Relaxed structures from a DFT study of an adlayer of cymene on Ru(10-11)

They can include metastable forms and reference structures, such as a clean host or a free molecule. Learned potentials proposed many of the starting structures, and made any amorphous part.

A slab (C50H70Ru96), relaxed in rev-vdW-DF2 with the first 48 atoms held:
216
Lattice="12.7002 0 0 -2.2867 12.4927 0 0 0 27.5" pbc="T T F"
Ru -0.196 1.928 6
Ru 6.154 1.928 6
Ru 1.54 4.01 6
Ru 7.89 4.01 6
Ru 3.275 6.092 6
Ru 9.625 6.092 6
Ru -1.339 8.174 6
Ru 5.011 8.174 6
Ru 0.396 10.256 6
Ru 6.746 10.256 6
Ru 2.132 12.338 6
Ru 8.482 12.338 6
Ru 2.401 1.528 6.343
Ru 8.751 1.528 6.343
Ru 4.136 3.61 6.343
Ru 10.486 3.61 6.343
Ru -0.478 5.692 6.343
Ru 5.872 5.692 6.343
Ru 1.257 7.774 6.343
Ru 7.607 7.774 6.343
Ru 2.993 9.856 6.343
Ru 9.343 9.856 6.343
Ru -1.622 11.938 6.343
Ru 4.728 11.938 6.343
Ru 4.419 1.61 8.058
Ru 10.769 1.61 8.058
Ru -0.196 3.692 8.058
Ru 6.154 3.692 8.058
Ru 1.54 5.774 8.058
Ru 7.89 5.774 8.058
Ru 3.275 7.856 8.058
Ru 9.625 7.856 8.058
Ru -1.339 9.939 8.058
Ru 5.011 9.939 8.058
Ru 0.396 12.021 8.058
Ru 6.746 12.021 8.058
Ru 0.665 1.21 8.401
Ru 7.015 1.21 8.401
Ru 2.401 3.292 8.401
Ru 8.751 3.292 8.401
Ru 4.136 5.374 8.401
Ru 10.486 5.374 8.401
Ru -0.478 7.456 8.401
Ru 5.872 7.456 8.401
Ru 1.257 9.539 8.401
Ru 7.607 9.539 8.401
Ru 2.993 11.621 8.401
Ru 9.343 11.621 8.401
Ru 2.68 1.299 10.095
Ru 9.016 1.307 10.124
Ru 10.773 3.385 10.138
Ru -0.201 5.464 10.131
Ru 6.148 5.456 10.106
Ru 1.526 7.547 10.126
Ru 7.877 7.553 10.124
Ru -1.372 11.706 10.121
Ru 4.988 11.727 10.134
Ru 4.414 3.362 10.194
Ru 3.263 9.647 10.179
Ru 9.606 9.625 10.155
Ru 5.303 0.881 10.528
Ru 11.598 0.874 10.495
Ru 0.677 2.964 10.471
Ru 7 2.979 10.488
Ru 2.399 5.042 10.496
Ru 8.764 5.062 10.463
Ru 4.126 7.137 10.457
Ru 10.477 7.149 10.502
Ru -0.484 9.216 10.486
Ru 5.856 9.243 10.473
Ru 1.263 11.325 10.491
Ru 7.579 11.323 10.498
Ru 0.929 0.967 12.114
Ru 9.123 3.051 12.126
Ru 10.831 5.147 12.124
Ru -0.181 7.187 12.131
Ru 6.23 7.162 12.086
Ru 7.925 9.22 12.107
Ru 9.655 11.338 12.142
Ru 7.396 0.932 12.185
Ru 2.71 3.056 12.202
Ru 4.413 5.101 12.158
Ru 1.564 9.306 12.186
Ru 3.502 0.59 12.415
Ru 11.694 2.668 12.418
Ru 7.034 4.756 12.424
Ru 2.439 6.828 12.43
Ru 4.19 8.867 12.4
Ru -0.479 10.971 12.402
Ru 3.317 11.346 12.363
Ru 0.661 4.704 12.537
Ru 5.908 10.909 12.495
Ru 9.98 0.503 12.575
Ru 5.391 2.596 12.588
Ru 8.82 6.789 12.559
Ru 10.541 8.83 12.559
H 7.689 8.751 14.016
H 9.054 11.078 14.031
C 8.362 1.624 14.15
C 9.105 2.858 14.233
C 8.321 4.067 14.164
C 3.832 4.706 14.223
C 6.914 1.609 14.322
C 2.769 3.697 14.306
C 1.854 9.754 14.264
C 0.407 9.935 14.28
C 2.155 12.209 14.288
C 6.896 4.066 14.421
C 3.544 6.101 14.402
C 6.926 10.852 14.38
C 8.162 11.686 14.379
C 0.714 12.399 14.353
H 11.216 3.369 14.522
H 8.845 4.958 14.457
C 1.138 5.561 14.47
C 2.196 6.542 14.517
H 5.601 6.721 14.498
C -0.151 11.246 14.474
H 8.829 0.773 14.64
C 1.431 4.169 14.648
H 4.772 4.396 14.64
H 10.609 5.126 14.575
H -0.189 9.076 14.581
C 2.677 10.893 14.629
H 4.973 0.539 14.743
C 6.21 2.811 14.742
C 9.495 7.082 14.653
H 4.416 8.031 14.745
H 9.382 9.271 14.71
C 7.102 9.397 14.738
H 6.59 0.678 14.781
H 3.088 2.781 14.813
C 10.096 8.452 14.82
H 2.185 8.85 14.755
H 6.133 8.904 14.834
H -1.814 12.438 14.781
H 2.649 0.806 14.864
H 0.206 5.916 14.9
C 10.374 2.862 15.044
H 6.55 4.932 14.997
C 4.629 6.969 14.955
H 0.381 1.683 15.065
C 10.554 6.103 15.055
H 1.982 7.41 15.142
H 10.557 10.755 15.121
H 4.926 10.916 15.15
C -1.396 11.53 15.225
H 10.69 1.843 15.265
H 7.327 7.109 15.279
C 5.915 11.305 15.338
C 8.313 6.849 15.666
H 7.641 9.324 15.701
C 8.467 12.283 15.674
H 11.751 0.173 15.84
C 0.767 3.605 15.897
H -0.27 3.958 15.911
C 0.733 2.105 16.017
H 10.231 3.397 16.003
H 8.279 5.803 15.995
H 4.714 6.857 16.054
C 10.827 8.638 16.067
H 3.921 1.635 16.209
H 1.723 1.688 16.248
C 5.712 2.905 16.219
C 11.307 6.323 16.168
C 3.056 10.837 16.156
H 5.17 3.862 16.314
H 4.674 9.322 16.294
H -1.195 11.717 16.299
H 3.697 11.701 16.377
H 10.888 9.634 16.493
C 6.227 11.973 16.482
H -0.792 5.524 16.596
H 8.504 7.451 16.572
H 3.045 8.711 16.681
C 3.715 9.583 16.744
H 1.205 11.931 16.728
C 7.581 12.382 16.72
H 0.057 1.793 16.828
C 4.813 1.832 16.813
C -1.372 7.602 16.807
H 7.573 3.901 16.88
H 1.097 10.159 16.851
H 5.353 0.888 16.955
H 7.602 2.127 16.989
C 1.763 11.024 16.986
C 6.966 3.017 17.116
H 2.545 3.909 17.134
C 1.485 4.212 17.122
H 1.451 5.313 17.117
H 5.457 12.162 17.233
H 4.471 2.159 17.809
H 3.903 9.761 17.815
H 10.672 1.494 17.88
H 10.066 12.11 17.914
C 10.323 0.456 18.06
H 1.02 3.854 18.055
H 0.316 7.548 18.109
H 2.028 11.08 18.054
H 6.67 3.081 18.175
C -0.776 7.735 18.195
H -0.543 9.923 18.218
C 9.222 12.145 18.616
H 8.374 1.148 18.813
H 11.518 5.643 18.758
C -0.972 9.114 18.824
H 8.912 11.106 18.815
H 10.656 9.326 18.958
C 9.22 0.52 19.12
C 11.352 6.661 19.137
H 10.265 6.802 19.254
H 6.549 12.005 19.349
H 11.87 0.09 19.56
H -0.494 9.152 19.815
H 9.624 0.94 20.053
H -0.883 6.731 20.131

A slab (C50H70Ru96), relaxed in rev-vdW-DF2 with the first 48 atoms held:
216
Lattice="12.7002 0 0 -2.2867 12.4927 0 0 0 27.5" pbc="T T F"
Ru -0.196 1.928 6
Ru 6.154 1.928 6
Ru 1.54 4.01 6
Ru 7.89 4.01 6
Ru 3.275 6.092 6
Ru 9.625 6.092 6
Ru -1.339 8.174 6
Ru 5.011 8.174 6
Ru 0.396 10.256 6
Ru 6.746 10.256 6
Ru 2.132 12.338 6
Ru 8.482 12.338 6
Ru 2.401 1.528 6.343
Ru 8.751 1.528 6.343
Ru 4.136 3.61 6.343
Ru 10.486 3.61 6.343
Ru -0.478 5.692 6.343
Ru 5.872 5.692 6.343
Ru 1.257 7.774 6.343
Ru 7.607 7.774 6.343
Ru 2.993 9.856 6.343
Ru 9.343 9.856 6.343
Ru -1.622 11.938 6.343
Ru 4.728 11.938 6.343
Ru 4.419 1.61 8.058
Ru 10.769 1.61 8.058
Ru -0.196 3.692 8.058
Ru 6.154 3.692 8.058
Ru 1.54 5.774 8.058
Ru 7.89 5.774 8.058
Ru 3.275 7.856 8.058
Ru 9.625 7.856 8.058
Ru -1.339 9.939 8.058
Ru 5.011 9.939 8.058
Ru 0.396 12.021 8.058
Ru 6.746 12.021 8.058
Ru 0.665 1.21 8.401
Ru 7.015 1.21 8.401
Ru 2.401 3.292 8.401
Ru 8.751 3.292 8.401
Ru 4.136 5.374 8.401
Ru 10.486 5.374 8.401
Ru -0.478 7.456 8.401
Ru 5.872 7.456 8.401
Ru 1.257 9.539 8.401
Ru 7.607 9.539 8.401
Ru 2.993 11.621 8.401
Ru 9.343 11.621 8.401
Ru 2.674 1.311 10.119
Ru 4.398 3.371 10.119
Ru 10.753 3.379 10.14
Ru 6.133 5.465 10.093
Ru 1.528 7.551 10.126
Ru 3.262 9.639 10.122
Ru -1.354 11.709 10.138
Ru 4.976 11.725 10.109
Ru 9.03 1.312 10.168
Ru -0.212 5.456 10.152
Ru 7.883 7.552 10.152
Ru 9.645 9.628 10.173
Ru 5.254 0.905 10.482
Ru 11.616 0.906 10.487
Ru 0.66 2.996 10.508
Ru 6.996 3.006 10.493
Ru 2.388 5.039 10.492
Ru 8.744 5.068 10.513
Ru 4.126 7.148 10.452
Ru 10.483 7.152 10.476
Ru -0.485 9.207 10.507
Ru 5.856 9.249 10.497
Ru 1.239 11.325 10.471
Ru 7.591 11.312 10.495
Ru 1.006 0.93 12.109
Ru 7.347 0.889 12.099
Ru 4.433 5.108 12.106
Ru -0.14 7.176 12.144
Ru 6.139 7.167 12.061
Ru 1.594 9.276 12.117
Ru 7.907 9.308 12.121
Ru 3.323 11.345 12.096
Ru 9.68 11.355 12.139
Ru 2.715 3.028 12.229
Ru 9.085 3.057 12.16
Ru 10.765 5.17 12.163
Ru 0.696 4.741 12.433
Ru 2.448 6.812 12.377
Ru 3.602 0.536 12.514
Ru 9.912 0.581 12.522
Ru 5.287 2.667 12.497
Ru 11.733 2.66 12.493
Ru 6.977 4.703 12.483
Ru 10.573 8.843 12.54
Ru 4.19 8.868 12.548
Ru -0.412 10.911 12.495
Ru 5.909 10.926 12.547
Ru 8.69 6.829 12.605
C 10.307 7.281 14.022
H 3.161 11.36 13.97
C 1.725 1.385 14.13
C 6.487 1.593 14.051
C 11.048 5.987 14.125
C 6.164 7.16 14.125
C 1.151 10.494 14.069
C 7.672 0.706 14.166
C 0.279 1.326 14.223
C 9.05 2.738 14.244
C 7.858 3.6 14.231
C -0.184 6.318 14.215
C 7.633 9.154 14.208
H 10.419 11.632 14.231
C 2.056 11.681 14.151
H 11.199 0.127 14.292
H 0.461 5.396 14.334
H 9.16 7.076 14.298
H 2.222 0.476 14.449
H 5.577 1.103 14.368
C 2.458 2.622 14.431
C 5.001 8.021 14.446
H 1.385 8.31 14.409
C 8.979 1.289 14.491
C 6.569 2.979 14.487
H 6.009 6.131 14.475
C 7.479 7.71 14.51
H 2.878 9.264 14.52
C 6.439 10.01 14.454
C 12.25 0.068 14.636
C -0.375 2.568 14.628
H 5.155 12.229 14.626
H 3.5 2.423 14.709
H 9.901 3.23 14.692
H 8.017 4.57 14.716
C 1.803 9.272 14.724
H 8.503 9.624 14.682
H -0.875 9.952 14.667
C -0.152 10.771 14.695
H 3.893 5.108 14.816
H 4.157 7.483 14.871
C 5.215 9.36 14.885
H 11.33 2.408 15.031
C 10.688 8.306 14.961
H 6.705 10.917 14.999
H 2.477 6.098 15.179
H 9.421 5.189 15.328
H 9.967 9.053 15.276
C 1.781 3.483 15.39
C 10.506 5.286 15.376
C 0.034 7.126 15.413
C 0.424 3.451 15.451
C 2.031 12.322 15.454
H 10.934 4.304 15.554
C 3.248 5.459 15.641
H 9.923 12.443 15.735
H 5.189 0.364 15.821
C 9.568 0.84 15.832
H 4.888 2.895 15.816
C -0.897 8.04 15.84
H 1.649 9.374 15.815
C 5.953 3.161 15.895
H 3.666 10.556 15.903
C -0.195 11.571 15.851
H 7.566 12.274 15.865
H 5.792 5.364 15.96
H 0.912 6.933 16.029
C 7.817 7.366 15.966
H 10.455 1.416 16.122
H -0.082 4.048 16.208
H 7.864 6.29 16.151
C 4.497 9.877 16.16
H 10.734 5.905 16.262
H 3.84 6.068 16.334
H 8.752 7.814 16.316
C 0.94 12.253 16.31
C 2.605 4.28 16.366
H -1.108 11.593 16.443
H 3.186 8.117 16.5
H 8.826 1.005 16.627
H 6.642 1.144 16.573
C 6.087 4.518 16.578
H 6.997 7.772 16.591
H 3.421 3.616 16.704
H 5.701 11.649 16.673
C 6.599 2.186 16.908
H 7.127 4.67 16.903
C 3.918 8.741 17.02
H -0.085 9.622 17.029
H 7.626 2.514 17.126
H 10.12 9.985 17.067
C 5.436 10.672 17.081
C -0.748 8.75 17.185
H 6.368 10.121 17.286
H 1.018 5.382 17.414
H 4.727 8.085 17.383
H 1.321 1.408 17.489
H 3.845 1.38 17.538
H 5.466 4.535 17.488
C 1.866 4.719 17.632
C 3.276 0.44 17.667
C 10.636 9.296 17.753
H 6.036 2.216 17.855
H 3.414 9.173 17.9
H 0.962 7.617 17.985
H 9.938 8.479 17.998
H 4.933 10.85 18.045
C 1.895 0.811 18.215
H 1.477 3.852 18.186
H 2.553 5.27 18.294
C -0.07 7.88 18.252
H 2.775 11.843 18.31
H -0.629 6.945 18.42
H -0.979 12.407 18.469
H 10.836 9.851 18.683
C 1.759 12.06 18.671
H 1.24 11.097 18.818
H 2.001 1.402 19.138
H -0.028 8.427 19.207
H 4.127 0.066 19.65

A slab (C50H70Ru96), relaxed in rev-vdW-DF2 with the first 48 atoms held:
216
Lattice="12.7002 0 0 -2.2867 12.4927 0 0 0 27.5" pbc="T T F"
Ru -0.196 1.928 6
Ru 6.154 1.928 6
Ru 1.54 4.01 6
Ru 7.89 4.01 6
Ru 3.275 6.092 6
Ru 9.625 6.092 6
Ru -1.339 8.174 6
Ru 5.011 8.174 6
Ru 0.396 10.256 6
Ru 6.746 10.256 6
Ru 2.132 12.338 6
Ru 8.482 12.338 6
Ru 2.401 1.528 6.343
Ru 8.751 1.528 6.343
Ru 4.136 3.61 6.343
Ru 10.486 3.61 6.343
Ru -0.478 5.692 6.343
Ru 5.872 5.692 6.343
Ru 1.257 7.774 6.343
Ru 7.607 7.774 6.343
Ru 2.993 9.856 6.343
Ru 9.343 9.856 6.343
Ru -1.622 11.938 6.343
Ru 4.728 11.938 6.343
Ru 4.419 1.61 8.058
Ru 10.769 1.61 8.058
Ru -0.196 3.692 8.058
Ru 6.154 3.692 8.058
Ru 1.54 5.774 8.058
Ru 7.89 5.774 8.058
Ru 3.275 7.856 8.058
Ru 9.625 7.856 8.058
Ru -1.339 9.939 8.058
Ru 5.011 9.939 8.058
Ru 0.396 12.021 8.058
Ru 6.746 12.021 8.058
Ru 0.665 1.21 8.401
Ru 7.015 1.21 8.401
Ru 2.401 3.292 8.401
Ru 8.751 3.292 8.401
Ru 4.136 5.374 8.401
Ru 10.486 5.374 8.401
Ru -0.478 7.456 8.401
Ru 5.872 7.456 8.401
Ru 1.257 9.539 8.401
Ru 7.607 9.539 8.401
Ru 2.993 11.621 8.401
Ru 9.343 11.621 8.401
Ru 2.672 1.307 10.121
Ru 9.006 1.314 10.139
Ru 4.424 3.369 10.147
Ru -0.205 5.464 10.137
Ru 1.528 7.549 10.143
Ru 9.61 9.639 10.121
Ru 3.271 9.657 10.141
Ru -1.355 11.728 10.125
Ru 10.766 3.381 10.162
Ru 6.142 5.46 10.154
Ru 7.879 7.525 10.152
Ru 4.974 11.717 10.16
Ru 5.271 0.872 10.506
Ru 11.604 0.908 10.473
Ru 0.664 2.991 10.475
Ru 7.004 2.976 10.505
Ru 2.404 5.06 10.476
Ru 8.769 5.06 10.512
Ru 10.476 7.137 10.494
Ru 4.138 7.154 10.475
Ru -0.496 9.23 10.476
Ru 5.871 9.242 10.475
Ru 1.253 11.322 10.503
Ru 7.571 11.33 10.488
Ru 0.929 0.979 12.1
Ru 2.717 3.048 12.106
Ru 9.07 3.001 12.135
Ru 4.437 5.086 12.117
Ru 6.185 7.2 12.129
Ru -0.154 7.251 12.12
Ru 1.572 9.281 12.125
Ru 7.934 9.268 12.108
Ru 9.649 11.408 12.103
Ru 7.323 0.955 12.161
Ru 10.824 5.079 12.164
Ru 3.317 11.418 12.348
Ru 2.458 6.86 12.393
Ru 4.12 8.92 12.401
Ru 10.503 8.876 12.4
Ru -0.492 10.956 12.395
Ru 3.425 0.526 12.472
Ru 9.875 0.579 12.501
Ru 5.286 2.594 12.512
Ru 7.037 4.644 12.55
Ru 8.783 6.777 12.516
Ru 11.691 2.604 12.596
Ru 0.821 4.808 12.559
Ru 5.912 10.906 12.554
H 6.298 7.396 14.129
C 8.977 9.904 14.051
C 4.008 1.794 14.239
C 7.067 6.56 14.179
C 7.538 9.739 14.186
C 9.566 11.213 14.206
C 11.078 4.633 14.28
C 2.083 11.86 14.287
C 8.659 12.335 14.323
C 6.437 5.266 14.448
C -0.625 5.673 14.376
H 9.627 9.074 14.408
C 1.133 4 14.548
H 10.058 4.922 14.527
H -0.988 6.703 14.481
C 3.517 12.082 14.538
C 7.242 12.169 14.512
C 3.45 0.468 14.566
H 3.346 2.604 14.567
C 0.133 2.937 14.566
H 2.551 6.564 14.642
H 0.612 8.22 14.644
H 7.184 8.805 14.592
H -1.104 10.548 14.624
C 6.669 10.825 14.602
H 1.708 10.867 14.565
H 11.424 0.746 14.676
C 11.441 3.257 14.658
C 0.742 5.38 14.683
C 5.379 1.987 14.759
C 7.445 4.271 14.826
H 4.553 6.24 14.809
C 8.323 6.91 14.835
H -1.425 12.305 14.813
H 7.168 3.23 14.907
H 2.136 3.748 14.89
H 4.423 4.476 14.883
H 4.017 11.206 14.929
H 8.996 0.464 15.048
H 0.457 1.981 14.99
H 8.555 7.948 15.001
H 4.491 9.111 14.99
C -1.85 11.311 14.963
C 5.081 5.324 15.116
C 6.112 0.864 15.171
C 1.673 6.412 15.324
H 9.596 2.378 15.442
H 5.482 2.887 15.357
C 1.044 7.784 15.563
C 10.626 2.6 15.751
C 8.412 4.725 15.763
C 8.822 6.034 15.838
C 2.748 0.437 15.901
H 10.743 8.128 15.871
H 1.82 8.483 15.918
C 5.106 9.202 15.91
C 5.95 10.479 15.914
H 1.881 1.108 15.984
H 5.727 8.295 15.989
H -1.997 11.15 16.05
H 11.096 1.683 16.128
H 5.294 11.311 16.145
H 5.22 5.365 16.216
H 0.17 11.921 16.216
H 0.26 7.722 16.334
H 8.81 4.01 16.477
H 7.795 0.632 16.556
H 3.486 0.799 16.642
C 6.718 0.875 16.593
H 10.593 3.29 16.611
H 2.692 4.912 16.593
C 2.222 5.902 16.667
H 10.69 5.81 16.83
C 10.267 7.904 16.838
H 4.425 9.192 16.778
H 7.095 3.04 16.913
C 9.793 6.455 16.928
H 7.65 9.564 16.942
H 9.433 8.609 16.979
H 3.534 11.349 16.994
H 2.971 6.607 17.061
C 6.975 10.426 17.061
H 7.591 11.339 17.087
C 6.593 2.189 17.377
H 1.401 5.834 17.398
H 5.534 2.46 17.526
H 0.197 3.539 17.507
C 3.735 12.305 17.491
H 11.007 8.107 17.627
H 5.054 0.206 17.834
H 0.445 9.947 17.827
H 6.467 10.321 18.034
C 9.19 6.197 18.32
H 7.036 2.044 18.375
H 8.886 5.148 18.447
H 4.352 12.111 18.382
H 8.297 6.825 18.473
H 10.263 10.488 18.471
H 11.218 0.073 18.596
C -0.033 3.775 18.558
H -0.709 4.645 18.575
C -1.947 11.426 18.749
C 12.288 0.105 18.819
H 11.065 2.364 18.79
C 0.256 10.184 18.889
H 0.906 4.08 19.046
C -0.573 11.432 19.026
H 9.919 6.44 19.111
C 0.173 1.327 19.173
C 12.031 2.583 19.279
H -0.25 9.311 19.328
C 2.295 0.158 19.395
H 1.234 10.296 19.379
C 1.543 1.329 19.465
H 3.363 0.19 19.63
H 2.038 2.259 19.756
C 11.74 2.929 20.748
H 11.087 3.812 20.819
H 11.249 2.091 21.265
H -0.025 3.153 21.286

A slab (C50H70Ru96), relaxed in rev-vdW-DF2 with the first 48 atoms held:
216
Lattice="12.7002 0 0 -2.2867 12.4927 0 0 0 27.5" pbc="T T F"
Ru -0.196 1.928 6
Ru 6.154 1.928 6
Ru 1.54 4.01 6
Ru 7.89 4.01 6
Ru 3.275 6.092 6
Ru 9.625 6.092 6
Ru -1.339 8.174 6
Ru 5.011 8.174 6
Ru 0.396 10.256 6
Ru 6.746 10.256 6
Ru 2.132 12.338 6
Ru 8.482 12.338 6
Ru 2.401 1.528 6.343
Ru 8.751 1.528 6.343
Ru 4.136 3.61 6.343
Ru 10.486 3.61 6.343
Ru -0.478 5.692 6.343
Ru 5.872 5.692 6.343
Ru 1.257 7.774 6.343
Ru 7.607 7.774 6.343
Ru 2.993 9.856 6.343
Ru 9.343 9.856 6.343
Ru -1.622 11.938 6.343
Ru 4.728 11.938 6.343
Ru 4.419 1.61 8.058
Ru 10.769 1.61 8.058
Ru -0.196 3.692 8.058
Ru 6.154 3.692 8.058
Ru 1.54 5.774 8.058
Ru 7.89 5.774 8.058
Ru 3.275 7.856 8.058
Ru 9.625 7.856 8.058
Ru -1.339 9.939 8.058
Ru 5.011 9.939 8.058
Ru 0.396 12.021 8.058
Ru 6.746 12.021 8.058
Ru 0.665 1.21 8.401
Ru 7.015 1.21 8.401
Ru 2.401 3.292 8.401
Ru 8.751 3.292 8.401
Ru 4.136 5.374 8.401
Ru 10.486 5.374 8.401
Ru -0.478 7.456 8.401
Ru 5.872 7.456 8.401
Ru 1.257 9.539 8.401
Ru 7.607 9.539 8.401
Ru 2.993 11.621 8.401
Ru 9.343 11.621 8.401
Ru 2.68 1.298 10.095
Ru 9.016 1.307 10.124
Ru 10.773 3.384 10.138
Ru -0.201 5.464 10.132
Ru 6.148 5.456 10.106
Ru 1.526 7.547 10.127
Ru 7.877 7.553 10.123
Ru -1.372 11.706 10.121
Ru 4.989 11.726 10.134
Ru 4.414 3.362 10.194
Ru 3.263 9.647 10.178
Ru 9.606 9.625 10.155
Ru 5.303 0.881 10.529
Ru 11.598 0.874 10.495
Ru 0.676 2.963 10.471
Ru 7 2.979 10.488
Ru 2.399 5.042 10.496
Ru 8.764 5.063 10.463
Ru 4.126 7.137 10.457
Ru 10.477 7.149 10.502
Ru -0.484 9.216 10.486
Ru 5.856 9.243 10.473
Ru 1.263 11.325 10.491
Ru 7.579 11.323 10.497
Ru 0.929 0.967 12.115
Ru 9.122 3.051 12.126
Ru 10.831 5.147 12.124
Ru -0.181 7.186 12.131
Ru 6.23 7.162 12.086
Ru 7.925 9.219 12.107
Ru 9.655 11.338 12.143
Ru 7.396 0.932 12.186
Ru 2.71 3.055 12.202
Ru 4.412 5.1 12.157
Ru 1.565 9.305 12.187
Ru 3.502 0.59 12.415
Ru 11.693 2.668 12.418
Ru 7.034 4.756 12.423
Ru 2.439 6.828 12.431
Ru 4.19 8.867 12.4
Ru -0.478 10.97 12.403
Ru 3.318 11.346 12.363
Ru 0.662 4.703 12.537
Ru 5.909 10.909 12.496
Ru 9.98 0.503 12.575
Ru 5.39 2.596 12.588
Ru 8.819 6.788 12.558
Ru 10.541 8.83 12.558
H 7.698 8.753 14.013
H 9.061 11.077 14.028
C 8.361 1.622 14.151
C 9.104 2.856 14.233
C 8.319 4.065 14.163
C 3.832 4.71 14.223
C 6.913 1.606 14.323
C 2.771 3.698 14.306
C 1.866 9.752 14.264
C 0.418 9.926 14.28
C 2.156 12.207 14.287
C 6.894 4.063 14.42
C 3.541 6.104 14.403
C 6.932 10.854 14.378
C 8.168 11.686 14.375
C 0.714 12.391 14.352
H 11.216 3.364 14.521
H 8.842 4.955 14.458
C 1.136 5.557 14.473
C 2.191 6.542 14.519
H 5.598 6.723 14.5
C -0.146 11.234 14.475
H 8.829 0.771 14.64
C 1.433 4.166 14.648
H 4.773 4.402 14.64
H 10.603 5.12 14.565
H -0.175 9.064 14.58
C 2.684 10.895 14.63
H 4.97 0.54 14.742
C 6.207 2.808 14.741
C 9.494 7.078 14.651
H 4.413 8.034 14.747
H 9.393 9.268 14.71
C 7.109 9.398 14.735
H 6.59 0.674 14.782
H 3.093 2.781 14.812
C 10.102 8.445 14.821
H 2.204 8.849 14.753
H 6.14 8.904 14.831
H -1.808 12.424 14.79
H 2.646 0.797 14.861
H 0.203 5.909 14.905
C 10.372 2.861 15.046
H 6.548 4.929 14.996
C 10.549 6.095 15.05
C 4.625 6.972 14.957
H 0.399 1.673 15.057
H 1.975 7.409 15.142
H 10.563 10.74 15.126
H 4.934 10.919 15.152
C -1.389 11.515 15.229
H 10.686 1.842 15.271
H 7.326 7.109 15.275
C 5.924 11.306 15.34
C 8.311 6.848 15.663
H 7.649 9.324 15.698
C 8.476 12.283 15.67
H 11.76 0.174 15.834
C 0.768 3.596 15.895
H -0.27 3.943 15.908
C 0.744 2.095 16.011
H 10.229 3.4 16.002
H 8.275 5.803 15.993
H 4.71 6.859 16.056
C 10.833 8.625 16.068
H 3.92 1.63 16.208
H 1.736 1.685 16.246
C 5.71 2.903 16.218
C 11.3 6.307 16.166
C 3.064 10.841 16.156
H 5.167 3.86 16.312
H 4.681 9.324 16.294
H -1.186 11.699 16.304
H 3.704 11.705 16.376
H 10.9 9.619 16.497
C 6.239 11.972 16.485
H -0.804 5.503 16.592
H 8.502 7.451 16.569
H 3.051 8.717 16.687
C 3.723 9.588 16.746
H 1.211 11.932 16.728
C 7.594 12.378 16.719
H 0.068 1.775 16.819
C 4.81 1.831 16.813
C -1.375 7.585 16.808
H 7.573 3.897 16.878
H 1.106 10.161 16.853
H 5.352 0.888 16.96
H 7.598 2.123 16.988
C 1.77 11.027 16.986
C 6.963 3.014 17.115
H 2.543 3.909 17.135
C 1.481 4.205 17.123
H 1.437 5.304 17.122
H 5.471 12.161 17.237
H 4.466 2.16 17.807
H 3.914 9.768 17.816
H 10.726 1.469 17.879
H 10.062 12.035 17.919
C 10.345 0.443 18.059
H 1.017 3.839 18.054
H 0.31 7.517 18.115
H 2.036 11.084 18.054
H 6.668 3.08 18.174
C -0.781 7.712 18.197
H -0.527 9.897 18.224
C 9.219 12.097 18.621
H 8.412 1.189 18.8
H 11.495 5.622 18.756
C -0.968 9.092 18.827
H 8.877 11.069 18.821
H 10.66 9.315 18.954
C 9.241 0.542 19.115
C 11.337 6.641 19.137
H 10.251 6.791 19.253
H 6.544 12.039 19.35
H 11.878 0.033 19.565
H -0.497 9.124 19.82
H 9.653 0.958 20.046
H -0.898 6.705 20.132
